Relaxed crystal structures

SbN (Pca21), relaxed in SCAN:
{"group": "Pca2_1", "cell": {"a": 5.481, "b": 5.866, "c": 5.115}, "sites": [["Sb", "4a", 0.9581, 0.8001, 0.268], ["N", "4a", 0.8886, 0.892, 0.6505]]}

Li6NI3 (Fm-3m), relaxed in r2SCAN:
{"group": "Fm-3m", "cell": {"a": 9.55}, "sites": [["N", "4a", 0, 0, 0], ["Li", "24e", 0.2004, 0, 0], ["I", "4b", 0.5, 0.5, 0.5], ["I", "8c", 0.25, 0.25, 0.25]]}

CsCN (R3m), relaxed in SCAN:
{"group": "R3m", "cell": {"a": 5.738, "c": 7.883}, "sites": [["Cs", "3a", 0, 0, 0.505], ["C", "3a", 0, 0, 0.0649], ["N", "3a", 0, 0, 0.9165]]}

Cs4(CN)I3 (Cm), relaxed in r2SCAN:
{"group": "Cm", "cell": {"a": 6.497, "b": 6.381, "c": 17.96, "beta": 89.48}, "sites": [["Cs", "2a", 0.01, 0, 0.106], ["Cs", "2a", 0.9895, 0, 0.8813], ["Cs", "2a", 0.0031, 0, 0.3643], ["Cs", "2a", 0.9965, 0, 0.6228], ["I", "2a", 0.5064, 0, 0.235], ["I", "2a", 0.4932, 0, 0.7521], ["I", "2a", 0.4997, 0, 0.4935], ["C", "2a", 0.5671, 0, -0.0009], ["N", "2a", 0.3901, 0, 0.9875]]}
